Relaxed crystal structures

In5SnSb3Te (P1), relaxed in r2SCANh:
{"group": "P1", "cell": {"a": 6.563, "b": 8.051, "c": 8.037, "alpha": 80.24, "beta": 65.87, "gamma": 65.9}, "sites": [["In", "1a", 0, 0, 0], ["In", "1a", 0.1769, 0.4059, 0.2013], ["In", "1a", 0.3902, 0.8089, 0.3857], ["In", "1a", 0.5996, 0.197, 0.5752], ["In", "1a", 0.7972, 0.6163, 0.7843], ["Sn", "1a", 0.0476, 0.1049, 0.29], ["Sb", "1a", 0.2472, 0.506, 0.4901], ["Sb", "1a", 0.4361, 0.9046, 0.6896], ["Sb", "1a", 0.8431, 0.7054, 0.0883], ["Te", "1a", 0.6406, 0.3081, 0.8879]]}

In4Te3 (Pnnm), no spin, relaxed in r2SCAN:
{"group": "Pnnm", "cell": {"a": 16.068, "b": 12.968, "c": 4.46}, "sites": [["In", "4g", 0.7156, 0.3458, 0], ["In", "4g", 0.8124, 0.5279, 0], ["In", "4g", 0.9584, 0.6456, 0], ["In", "4g", 0.4299, 0.3907, 0], ["Te", "4g", 0.9007, 0.8583, 0], ["Te", "4g", 0.7765, 0.1395, 0], ["Te", "4g", 0.4302, 0.1472, 0]]}

In2Te (Fmmm), relaxed in r2SCAN:
{"group": "Fmmm", "cell": {"a": 6.231, "b": 6.704, "c": 17.087}, "sites": [["In", "8h", 0, 0.2401, 0], ["In", "8i", 0, 0, 0.1612], ["Te", "8i", 0, 0, 0.3354]]}
